Relaxed structures: Cmcm SrSn(010) on I4/mcm CsN3(101)

6 cells of SrSn(010) on 4 of CsN3(101), with [100] along [10-1]; the film is strained by +1.4% and −3.8% in the plane and +0.8% along its normal. The learned potential PET-MAD placed the film on the substrate, for up to three pairs of terminations. DFT then relaxed up to 6 Å on each side of the interface, with the rest of the substrate held and the rest of the film rigid, and the same atoms of each slab alone.

The interface (32 Cs, 96 N, 24 Sn and 24 Sr atoms), relaxed in r2SCAN+rVV10:
176
Lattice="-8.6983 5.4929 0 -6.9375 -10.9858 0 0 0 44.8" pbc="T T F"
N -11.141 -7.716 6.606
N -7.672 -2.223 6.606
N -8.778 -2.316 6.971
N -5.31 3.177 6.971
N -9.893 -2.439 7.352
N -6.425 3.054 7.352
Cs -9.309 -5.498 7.718
Cs -5.84 -0.005 7.718
Cs -11.834 -0.216 7.843
Cs -8.365 5.277 7.843
N -12.336 -4.728 8.641
N -8.867 0.765 8.641
N -6.117 -4.843 8.682
N -2.648 0.649 8.682
N -9.597 -9.288 9.213
N -6.128 -3.795 9.213
N -12.353 -3.697 9.197
N -8.884 1.796 9.197
N -9.602 -8.243 9.757
N -6.133 -2.75 9.757
N -12.378 -2.663 9.765
N -8.909 2.83 9.765
Cs -12.681 -7.334 10.427
Cs -9.213 -1.841 10.427
Cs -6.656 -7.294 10.552
Cs -3.187 -1.801 10.552
N -14.923 -4.964 10.952
N -8.82 -4.968 10.971
N -11.454 0.529 10.952
N -5.351 0.525 10.971
N -9.65 -5.433 11.662
N -3.574 -5.433 11.653
N -6.181 0.06 11.662
N -0.106 0.06 11.653
N -10.473 -5.902 12.36
N -4.389 -5.902 12.36
N -7.004 -0.409 12.36
N -0.92 -0.409 12.36
Cs -12.621 -3.555 12.97
Cs -6.537 -3.555 12.97
Cs -9.152 1.938 12.97
Cs -3.068 1.938 12.97
N -6.964 -8.117 13.58
N -9.579 -2.624 13.58
N -3.495 -2.624 13.58
N -6.11 2.868 13.58
N -6.964 -7.127 14.229
N -9.579 -1.635 14.229
N -3.495 -1.635 14.229
N -6.11 3.858 14.229
N -13.048 -6.137 14.878
N -6.964 -6.137 14.878
N -9.579 -0.644 14.878
N -3.495 -0.644 14.878
Cs -10.006 -5.207 15.489
Cs -3.922 -5.207 15.489
Cs -6.537 0.286 15.489
Cs -0.453 0.286 15.489
N -9.539 -8.353 16.099
N -12.154 -2.86 16.099
N -6.07 -2.86 16.099
N -8.685 2.633 16.099
N -13.048 -3.286 16.748
N -6.964 -3.286 16.748
N -9.579 2.207 16.748
N -3.495 2.207 16.748
N -13.941 -3.711 17.397
N -7.858 -3.711 17.397
N -10.473 1.782 17.397
N -4.389 1.782 17.397
Cs -7.391 -6.858 18.007
Cs -10.006 -1.365 18.007
Cs -3.922 -1.365 18.007
Cs -6.537 4.128 18.007
N -10.433 -5.927 18.617
N -4.349 -5.927 18.617
N -6.964 -0.434 18.617
N -0.88 -0.434 18.617
N -10.433 -4.937 19.267
N -4.349 -4.937 19.267
N -6.964 0.556 19.267
N -0.88 0.556 19.267
N -7.818 -9.44 19.916
N -10.433 -3.947 19.916
N -4.349 -3.947 19.916
N -6.964 1.546 19.916
Cs -13.474 -3.016 20.526
Cs -7.391 -3.016 20.526
Cs -10.006 2.477 20.526
Cs -3.922 2.477 20.526
N -6.884 -6.2 21.132
N -13.08 -6.052 21.066
N -3.404 -0.663 21.114
N -9.574 -0.657 21.221
N -13.941 -6.537 21.708
N -4.247 -1.19 21.75
N -7.753 -6.684 21.766
N -10.42 -1.147 21.879
N -8.619 -7.168 22.399
N -5.09 -1.711 22.383
N -7.862 3.97 22.355
N -11.267 -1.634 22.538
Cs -7.219 0.838 23.032
Cs -4.692 -4.857 23.146
Cs -10.788 -4.766 23.125
Cs -1.189 0.705 23.08
N -11.896 -7.618 23.627
N -7.703 -4.207 23.704
N -4.47 2.311 23.782
N -4.016 1.229 23.901
N -7.734 -3.067 24.016
N -10.581 2.217 23.953
N -7.764 -1.933 24.311
N -5.688 -8.686 25.049
N -1.798 -2.794 25.027
N -5.22 -7.729 25.551
Cs -8.321 -6.758 25.622
Cs -4.806 -1.353 25.62
Cs -14.154 -6.423 25.658
Cs -10.119 -0.54 25.738
N -4.787 -6.753 26.056
N -1.725 -2.326 26.108
N -6.793 0.983 26.2
N -11.189 -5.529 26.354
N -10.534 -4.553 26.388
N -9.849 -3.596 26.393
N -5.935 1.779 26.432
N -5.114 2.56 26.702
Sr -4.669 -6.047 28.745
Sr -11.328 -6.922 28.778
Sr -2.207 -2.324 28.79
Sr -8.99 -3.236 28.91
Sr -6.715 0.483 28.941
Sr -6.949 -9.639 29.092
Sn -5.615 -2.762 29.352
Sn -7.992 -6.453 29.455
Sn -10.029 -0.044 29.519
Sn -3.339 0.849 29.496
Sn -12.329 -3.707 29.569
Sn -7.672 3.67 29.577
Sn -6.783 -4.588 31.362
Sn -4.502 -0.996 31.434
Sn -9.119 -8.275 31.454
Sn -13.478 -5.509 31.539
Sn -11.162 -1.853 31.489
Sn -8.861 1.791 31.47
Sr -10.128 -5.076 32.139
Sr -3.49 -4.157 32.133
Sr -5.788 -7.767 32.179
Sr -7.821 -1.417 32.164
Sr -1.197 -0.511 32.19
Sr -5.5 2.249 32.153
Sr -9.123 -8.274 34.888
Sr -13.472 -5.527 34.888
Sr -6.811 -4.612 34.888
Sr -11.16 -1.865 34.888
Sr -4.498 -0.95 34.888
Sr -8.847 1.796 34.888
Sn -5.79 -7.813 35.616
Sn -10.139 -5.066 35.616
Sn -3.477 -4.151 35.616
Sn -7.826 -1.404 35.616
Sn -1.165 -0.489 35.616
Sn -5.514 2.257 35.616
Sn -6.945 -9.647 37.6
Sn -11.294 -6.9 37.6
Sn -4.632 -5.985 37.6
Sn -8.981 -3.238 37.6
Sn -2.32 -2.323 37.6
Sn -6.669 0.424 37.6
Sr -7.965 -6.445 38.112
Sr -12.314 -3.699 38.112
Sr -5.652 -2.783 38.112
Sr -10.002 -0.037 38.112
Sr -3.34 0.879 38.112
Sr -7.689 3.625 38.112

The strained slab of Cmcm SrSn(010) alone (24 Sn and 24 Sr atoms), relaxed in r2SCAN+rVV10:
48
Lattice="-8.6983 5.4929 0 -6.9375 -10.9858 0 0 0 22.4" pbc="T T F"
Sr -6.935 -9.627 6.627
Sr -11.284 -6.88 6.627
Sr -4.623 -5.965 6.627
Sr -8.972 -3.218 6.627
Sr -2.31 -2.303 6.627
Sr -6.659 0.444 6.627
Sn -7.951 -6.419 7.138
Sn -12.3 -3.673 7.138
Sn -5.639 -2.757 7.138
Sn -9.988 -0.011 7.138
Sn -3.326 0.904 7.138
Sn -7.675 3.651 7.138
Sn -9.109 -8.249 9.122
Sn -13.458 -5.502 9.122
Sn -6.796 -4.587 9.122
Sn -11.145 -1.84 9.122
Sn -4.484 -0.925 9.122
Sn -8.833 1.821 9.122
Sr -5.78 -7.794 9.855
Sr -10.13 -5.048 9.855
Sr -3.468 -4.132 9.855
Sr -7.817 -1.386 9.855
Sr -1.155 -0.47 9.855
Sr -5.505 2.276 9.855
Sr -9.112 -8.255 12.549
Sr -13.462 -5.509 12.549
Sr -6.8 -4.593 12.549
Sr -11.149 -1.847 12.549
Sr -4.487 -0.931 12.549
Sr -8.837 1.815 12.549
Sn -5.779 -7.794 13.276
Sn -10.128 -5.048 13.276
Sn -3.466 -4.132 13.276
Sn -7.815 -1.386 13.276
Sn -1.154 -0.47 13.276
Sn -5.503 2.276 13.276
Sn -6.934 -9.628 15.26
Sn -11.283 -6.882 15.26
Sn -4.622 -5.966 15.26
Sn -8.971 -3.22 15.26
Sn -2.309 -2.304 15.26
Sn -6.658 0.442 15.26
Sr -7.954 -6.426 15.773
Sr -12.303 -3.68 15.773
Sr -5.641 -2.765 15.773
Sr -9.991 -0.018 15.773
Sr -3.329 0.898 15.773
Sr -7.678 3.644 15.773

The interface (32 Cs, 96 N, 24 Sn and 24 Sr atoms), relaxed in r2SCAN+rVV10:
176
Lattice="-8.6983 5.4929 0 -6.9375 -10.9858 0 0 0 46.08" pbc="T T F"
Cs -8.921 -9.277 7.03
Cs -5.452 -3.784 7.03
N -6.056 -6.745 7.346
N -2.587 -1.252 7.346
N -11.109 -7.519 7.929
N -7.641 -2.026 7.929
N -6.456 -7.412 8.224
N -2.987 -1.92 8.224
N -8.624 -2.264 8.526
N -5.156 3.229 8.526
N -6.883 -8.092 9.089
N -3.414 -2.599 9.089
N -9.609 -2.507 9.12
N -6.14 2.986 9.12
Cs -9.271 -5.602 9.631
Cs -5.803 -0.109 9.631
Cs -11.787 -0.339 9.652
Cs -8.318 5.154 9.652
N -6.127 -4.7 10.042
N -2.659 0.792 10.042
N -12.281 -4.835 10.371
N -8.813 0.658 10.371
N -9.598 -9.258 10.757
N -6.129 -3.765 10.757
N -12.264 -3.82 10.956
N -8.795 1.673 10.956
N -9.602 -8.327 11.474
N -6.134 -2.834 11.474
N -12.246 -2.801 11.55
N -8.777 2.692 11.55
Cs -6.558 -7.366 12.172
Cs -9.171 -1.9 12.228
Cs -3.089 -1.873 12.172
Cs -5.702 3.593 12.228
N -14.768 -5.051 12.797
N -8.685 -5.051 12.797
N -11.3 0.442 12.797
N -5.216 0.442 12.797
N -9.579 -5.476 13.446
N -3.495 -5.476 13.446
N -6.11 0.017 13.446
N -0.026 0.017 13.446
N -10.473 -5.902 14.095
N -4.389 -5.902 14.095
N -7.004 -0.409 14.095
N -0.92 -0.409 14.095
Cs -12.621 -3.555 14.706
Cs -6.537 -3.555 14.706
Cs -9.152 1.938 14.706
Cs -3.068 1.938 14.706
N -6.964 -8.117 15.316
N -9.579 -2.624 15.316
N -3.495 -2.624 15.316
N -6.11 2.868 15.316
N -6.964 -7.127 15.965
N -9.579 -1.635 15.965
N -3.495 -1.635 15.965
N -6.11 3.858 15.965
N -13.048 -6.137 16.614
N -6.964 -6.137 16.614
N -9.579 -0.644 16.614
N -3.495 -0.644 16.614
Cs -10.006 -5.207 17.224
Cs -3.922 -5.207 17.224
Cs -6.537 0.286 17.224
Cs -0.453 0.286 17.224
N -9.539 -8.353 17.835
N -12.154 -2.86 17.835
N -6.07 -2.86 17.835
N -8.685 2.633 17.835
N -13.048 -3.286 18.484
N -6.964 -3.286 18.484
N -9.579 2.207 18.484
N -3.495 2.207 18.484
N -13.941 -3.711 19.133
N -7.858 -3.711 19.133
N -10.473 1.782 19.133
N -4.389 1.782 19.133
Cs -7.391 -6.858 19.743
Cs -10.006 -1.365 19.743
Cs -3.922 -1.365 19.743
Cs -6.537 4.128 19.743
N -10.433 -5.927 20.353
N -4.349 -5.927 20.353
N -6.964 -0.434 20.353
N -0.88 -0.434 20.353
N -10.433 -4.937 21.002
N -4.349 -4.937 21.002
N -6.964 0.556 21.002
N -0.88 0.556 21.002
N -7.811 -9.441 21.64
N -10.428 -3.948 21.637
N -4.339 -3.961 21.662
N -6.962 1.537 21.651
Cs -9.932 2.464 22.154
Cs -13.383 -3.035 22.31
Cs -7.458 -3.031 22.314
Cs -3.96 2.482 22.297
N -12.93 -6.111 23.038
N -9.524 -0.552 23.068
N -3.305 -0.821 23.159
N -6.605 -5.994 23.302
N -13.918 -6.554 23.507
N -7.686 -6.4 23.552
N -10.351 -1.179 23.636
N -4.37 -1.136 23.556
N -8.759 -6.794 23.835
N -5.42 -1.45 23.988
N -7.968 3.994 23.974
N -11.18 -1.786 24.206
Cs -8.041 -10.008 24.727
Cs -4.053 -4.683 24.961
Cs -7.513 1.074 25.263
N -4.325 1.804 25.379
N -14.072 -3.129 25.483
Cs -11.244 -4.62 25.746
N -10.96 -8.377 26.183
N -13.627 -2.352 26.243
Cs -7.633 -6.357 26.753
Cs -4.017 -0.99 26.795
N -10.644 -7.575 26.986
N -4.506 -7.051 27.004
N -10.147 2.649 26.96
N -8.339 -3.348 27.143
N -9.612 3.701 27.074
N -7.724 -2.346 27.192
N -9.115 4.754 27.201
N -7.104 -1.351 27.254
Sr -6.726 -10.611 29.59
Sr -11.041 -7.787 29.632
Sr -13.046 -1.394 29.648
Sr -10.707 2.203 29.694
Sr -8.759 -4.053 29.783
Sr -6.54 -0.487 29.783
Sn -5.39 -3.671 30.224
Sn -7.717 -7.353 30.29
Sn -12.083 -4.589 30.252
Sn -3.118 -0.032 30.296
Sn -7.435 2.713 30.321
Sn -9.786 -0.928 30.411
Sn -8.883 -9.178 32.236
Sn -13.21 -6.417 32.234
Sn -6.543 -5.505 32.226
Sn -10.951 -2.8 32.294
Sn -4.264 -1.866 32.251
Sn -8.594 0.914 32.323
Sr -5.569 -8.719 32.944
Sr -9.888 -5.984 32.961
Sr -3.247 -5.053 32.977
Sr -7.587 -2.316 32.997
Sr -0.925 -1.378 32.952
Sr -5.259 1.359 32.967
Sr -8.881 -9.173 35.691
Sr -13.23 -6.427 35.691
Sr -6.569 -5.511 35.691
Sr -10.918 -2.765 35.691
Sr -4.256 -1.85 35.691
Sr -8.605 0.897 35.691
Sn -5.547 -8.712 36.419
Sn -9.897 -5.966 36.419
Sn -3.235 -5.05 36.419
Sn -7.584 -2.304 36.419
Sn -0.922 -1.388 36.419
Sn -5.271 1.358 36.419
Sn -6.703 -10.546 38.403
Sn -11.052 -7.8 38.403
Sn -4.39 -6.884 38.403
Sn -8.739 -4.138 38.403
Sn -2.078 -3.222 38.403
Sn -6.427 -0.476 38.403
Sr -7.723 -7.345 38.915
Sr -12.072 -4.598 38.915
Sr -5.41 -3.683 38.915
Sr -9.759 -0.936 38.915
Sr -3.098 -0.021 38.915
Sr -7.447 2.726 38.915
